Relaxed point defects in Sr5Ge2N6 (C2/c)

Each is one defect in a periodic cell, named by the atoms that it adds and removes. Nearby atoms may have rearranged, and its site needn't be the most stable one. Unless it was free, the lattice is the bulk crystal's, which may come from another functional.

One N vacancy (Ge24N71Sr60, charge +2, atomic moments summing to 0.5 μB), relaxed in r2SCAN:
155
Lattice="0 -13.1165 0 2.3932 0 -13.3466 15.5697 3.2791 0.0063" pbc="T T T"
Sr 6.991 -11.357 -13.327
Sr 12.149 -8.092 -13.316
Sr 6.976 -4.809 -13.313
Sr 17.335 -4.807 -13.307
Sr 12.15 -1.545 -13.311
N 5.193 -9.362 -12.485
N 15.601 -9.344 -12.472
N 10.369 -6.068 -12.489
N 5.184 -2.78 -12.508
N 15.569 -2.803 -12.495
N 10.338 0.477 -12.521
Ge 10.259 -10.66 -12.356
Ge 5.076 -0.817 -12.36
Ge 5.084 -7.375 -12.336
Ge 15.448 -7.358 -12.345
Ge 10.266 -4.088 -12.34
Ge 15.458 -0.829 -12.339
N 11.879 -10.094 -11.669
N 6.701 -6.797 -11.655
N 17.072 -6.791 -11.656
N 11.885 -3.517 -11.656
N 17.078 -0.25 -11.659
N 6.684 -0.213 -11.673
N 8.748 -10.119 -11.374
N 3.564 -6.863 -11.359
N 13.946 -6.833 -11.357
N 8.749 -3.543 -11.373
N 3.573 -0.278 -11.35
N 13.939 -0.29 -11.372
Sr 3.493 -9.284 -10.523
Sr 13.822 -9.246 -10.463
Sr 8.676 -5.957 -10.468
Sr 3.485 -2.711 -10.48
Sr 13.871 -2.709 -10.473
Sr 8.7 0.569 -10.496
Sr 17.216 -9.06 -10.248
Sr 6.99 -9.003 -10.048
Sr 12.15 -5.747 -10.044
Sr 6.968 -2.474 -10.021
Sr 17.359 -2.481 -10.011
Sr 12.174 0.794 -10.018
Sr 5.337 0.63 -9.666
Sr 10.467 -9.268 -9.566
Sr 5.277 -5.961 -9.552
Sr 15.666 -5.999 -9.563
Sr 10.474 -2.701 -9.563
Sr 15.664 0.588 -9.586
N 15.584 -10.109 -8.669
N 10.406 -6.847 -8.664
N 15.599 -3.605 -8.665
N 10.39 -0.286 -8.666
N 5.249 -10.137 -8.615
N 5.195 -3.539 -8.643
N 12.448 -10.104 -8.366
N 7.265 -6.821 -8.391
N 12.453 -3.56 -8.375
N 2.057 -3.514 -8.371
N 7.236 -0.243 -8.413
N 2.097 -10.261 -8.347
Ge 8.889 -7.389 -7.708
Ge 3.674 -4.088 -7.682
Ge 14.073 -4.136 -7.701
Ge 8.86 -0.825 -7.722
Ge 14.071 2.439 -7.697
Ge 3.745 -10.451 -7.631
N 8.783 -9.361 -7.525
N 3.568 -6.074 -7.549
N 14.025 -6.12 -7.521
N 8.736 -2.792 -7.542
N 14.004 0.463 -7.535
Sr 7.114 -11.398 -6.711
Sr 1.725 -8.061 -6.677
Sr 12.148 -8.092 -6.732
Sr 7.045 -4.866 -6.708
Sr 1.643 -1.644 -6.657
Sr 12.194 -1.557 -6.727
Sr 5.912 -8.282 -6.594
Sr 15.999 -8.292 -6.65
Sr 10.957 -5.026 -6.628
Sr 5.892 -1.852 -6.603
Sr 16.121 -1.763 -6.646
Sr 10.967 1.523 -6.628
N 4.012 -10.271 -5.777
N 9.141 -7.031 -5.829
N 3.965 -3.778 -5.804
N 14.384 -3.776 -5.83
N 9.106 -0.461 -5.846
N 14.401 2.766 -5.817
Ge 3.917 -12.251 -5.677
Ge 9.092 -9.006 -5.65
Ge 3.888 -5.763 -5.677
Ge 9.072 -2.447 -5.672
Ge 14.25 0.797 -5.654
Ge 14.259 -5.742 -5.644
N 10.712 -9.58 -4.98
N 5.514 -6.322 -4.988
N 15.874 -6.323 -4.953
N 10.693 -3.011 -4.999
N 5.512 0.247 -5.05
N 15.872 0.217 -4.966
N 2.353 0.281 -4.869
N 7.578 -9.563 -4.685
N 2.369 -6.329 -4.715
N 12.731 -6.275 -4.698
N 7.557 -3.002 -4.701
N 12.731 0.267 -4.702
Sr 2.261 -10.436 -3.778
Sr 12.672 -10.432 -3.789
Sr 7.491 -7.149 -3.762
Sr 2.283 -3.928 -3.782
Sr 12.665 -3.86 -3.798
Sr 7.501 -0.595 -3.79
Sr 5.817 -10.616 -3.294
Sr 0.598 -7.377 -3.319
Sr 10.983 -7.368 -3.318
Sr 5.782 -4.099 -3.341
Sr 10.987 -0.816 -3.316
Sr 16.158 2.461 -3.327
Sr 9.296 -10.433 -2.89
Sr 4.089 -7.159 -2.897
Sr 14.442 -7.134 -2.875
Sr 9.275 -3.869 -2.896
Sr 4.08 -0.598 -2.906
Sr 14.457 -0.609 -2.892
N 3.996 -9.569 -1.997
N 14.397 -9.562 -1.987
N 9.2 -6.278 -1.98
N 4.001 -2.988 -2.009
N 14.384 -3.013 -1.989
N 9.192 0.273 -2.001
N 6.052 0.242 -1.756
N 0.87 -9.604 -1.701
N 11.263 -9.611 -1.684
N 6.06 -6.311 -1.701
N 0.863 -3.043 -1.715
N 11.249 -3.037 -1.706
Ge 2.487 -9.024 -1.015
Ge 12.878 -9.032 -1.007
Ge 7.678 -5.732 -1.017
Ge 2.483 -2.465 -1.037
Ge 12.868 -2.468 -1.02
Ge 7.67 0.816 -1.045
N 7.546 -10.327 -0.886
N 2.381 -7.051 -0.864
N 12.756 -7.052 -0.865
N 7.572 -3.755 -0.87
N 2.365 -0.48 -0.893
N 12.772 -0.486 -0.868
Sr 0.601 -11.599 -0.1
Sr 0.59 -5.035 -0.05
Sr 10.966 -5.015 -0.05
Sr 5.804 -1.739 -0.055
Sr 5.799 -8.281 -0.04
Sr 10.974 1.516 -0.047
Sr 14.939 1.695 -0.002

One N vacancy (Ge24N71Sr60, charge +3), relaxed in r2SCAN:
155
Lattice="0 -13.1165 0 2.3932 0 -13.3466 15.5697 3.2791 0.0063" pbc="T T T"
Sr 7.003 -11.339 -13.315
Sr 12.161 -8.091 -13.319
Sr 6.988 -4.798 -13.311
Sr 17.321 -4.811 -13.309
Sr 12.16 -1.554 -13.307
N 5.225 -9.357 -12.473
N 15.606 -9.351 -12.476
N 10.36 -6.071 -12.484
N 5.191 -2.778 -12.51
N 15.57 -2.809 -12.494
N 10.331 0.469 -12.531
Ge 10.257 -10.664 -12.367
Ge 5.083 -0.82 -12.378
Ge 5.094 -7.364 -12.329
Ge 15.448 -7.364 -12.348
Ge 10.272 -4.089 -12.335
Ge 15.464 -0.838 -12.335
N 11.876 -10.102 -11.682
N 6.708 -6.783 -11.65
N 17.072 -6.797 -11.658
N 11.892 -3.526 -11.651
N 17.085 -0.261 -11.654
N 6.695 -0.209 -11.704
N 8.748 -10.124 -11.382
N 3.568 -6.87 -11.354
N 13.95 -6.839 -11.357
N 8.756 -3.531 -11.371
N 13.944 -0.293 -11.372
N 3.593 -0.273 -11.349
Sr 3.497 -9.288 -10.561
Sr 13.82 -9.253 -10.465
Sr 8.677 -5.941 -10.456
Sr 3.49 -2.711 -10.484
Sr 13.878 -2.714 -10.47
Sr 8.714 0.558 -10.506
Sr 17.206 -9.078 -10.28
Sr 7.001 -8.988 -10.059
Sr 12.145 -5.753 -10.058
Sr 1.802 -5.762 -10.005
Sr 6.96 -2.477 -10.034
Sr 12.176 0.786 -10.018
Sr 5.374 0.663 -9.733
Sr 10.47 -9.279 -9.569
Sr 15.668 -6.007 -9.572
Sr 10.479 -2.71 -9.556
Sr 15.671 0.592 -9.596
Sr 5.277 -5.969 -9.537
N 15.589 -10.102 -8.671
N 10.417 -6.857 -8.66
N 15.605 -3.611 -8.67
N 10.388 -0.293 -8.665
N 5.263 -10.127 -8.613
N 5.192 -3.547 -8.645
N 12.454 -10.119 -8.368
N 7.274 -6.83 -8.396
N 12.457 -3.58 -8.368
N 2.063 -3.495 -8.364
N 7.224 -0.242 -8.436
N 2.106 -10.339 -8.347
Ge 3.753 -10.347 -7.657
Ge 8.898 -7.397 -7.711
Ge 3.673 -4.086 -7.673
Ge 14.082 -4.148 -7.704
Ge 8.848 -0.827 -7.733
Ge 14.079 2.433 -7.699
N 3.539 -6.071 -7.554
N 8.786 -9.365 -7.52
N 14.07 -6.135 -7.513
N 8.719 -2.79 -7.544
N 14.036 0.455 -7.532
Sr 7.156 -11.413 -6.706
Sr 12.154 -8.097 -6.738
Sr 1.67 -8.021 -6.671
Sr 7.07 -4.894 -6.697
Sr 1.603 -1.656 -6.651
Sr 16.108 -1.739 -6.662
Sr 12.206 -1.563 -6.731
Sr 5.98 -8.287 -6.576
Sr 15.962 -8.276 -6.648
Sr 10.959 -5.029 -6.623
Sr 5.933 -1.906 -6.621
Sr 10.969 1.523 -6.63
N 9.064 -0.451 -5.858
N 4.041 -10.306 -5.812
N 9.124 -7.029 -5.83
N 3.975 -3.795 -5.795
N 14.404 -3.777 -5.835
N 14.419 2.761 -5.819
Ge 3.891 -5.783 -5.684
Ge 9.072 -2.441 -5.676
Ge 9.099 -9.006 -5.645
Ge 14.265 -5.739 -5.637
Ge 14.254 0.797 -5.649
Ge 3.95 -12.171 -5.494
N 5.521 0.201 -5.122
N 10.723 -9.574 -4.982
N 5.518 -6.342 -4.995
N 10.698 -2.994 -5.008
N 15.874 0.217 -4.952
N 15.879 -6.314 -4.933
N 2.36 0.294 -4.926
N 7.591 -9.568 -4.671
N 2.376 -6.35 -4.712
N 12.731 -6.269 -4.702
N 7.563 -3.007 -4.699
N 12.73 0.272 -4.707
Sr 12.688 -10.424 -3.797
Sr 2.283 -3.947 -3.785
Sr 12.668 -3.855 -3.801
Sr 7.513 -0.603 -3.788
Sr 2.233 -10.396 -3.737
Sr 7.503 -7.146 -3.75
Sr 5.781 -4.108 -3.351
Sr 0.602 -7.369 -3.301
Sr 10.993 -7.367 -3.308
Sr 0.604 -0.827 -3.31
Sr 11.004 -0.82 -3.3
Sr 5.894 -10.571 -3.164
Sr 9.326 -10.448 -2.898
Sr 4.095 -7.153 -2.886
Sr 14.436 -7.125 -2.867
Sr 9.279 -3.868 -2.895
Sr 4.092 -0.639 -2.865
Sr 14.459 -0.62 -2.893
N 3.992 -9.563 -1.998
N 14.41 -9.564 -1.988
N 9.211 -6.278 -1.971
N 3.998 -3.004 -2.007
N 14.382 -3.022 -1.988
N 9.198 0.26 -2.003
N 6.058 0.233 -1.773
N 0.874 -9.611 -1.681
N 11.275 -9.62 -1.686
N 6.07 -6.31 -1.703
N 0.859 -3.057 -1.712
N 11.253 -3.036 -1.708
Ge 2.49 -9.022 -0.998
Ge 12.886 -9.039 -1.009
Ge 7.686 -5.729 -1.014
Ge 2.478 -2.485 -1.037
Ge 12.871 -2.471 -1.018
Ge 7.679 0.8 -1.05
N 7.53 -10.339 -0.901
N 2.384 -7.054 -0.857
N 12.756 -7.059 -0.866
N 7.582 -3.754 -0.864
N 2.352 -0.495 -0.912
N 12.785 -0.488 -0.865
Sr 0.587 -11.618 -0.107
Sr 10.971 -5.014 -0.054
Sr 5.81 -8.25 -0.016
Sr 0.586 -5.05 -0.046
Sr 5.835 -1.74 -0.043
Sr 10.987 1.51 -0.042
Sr 14.931 1.674 -0.003
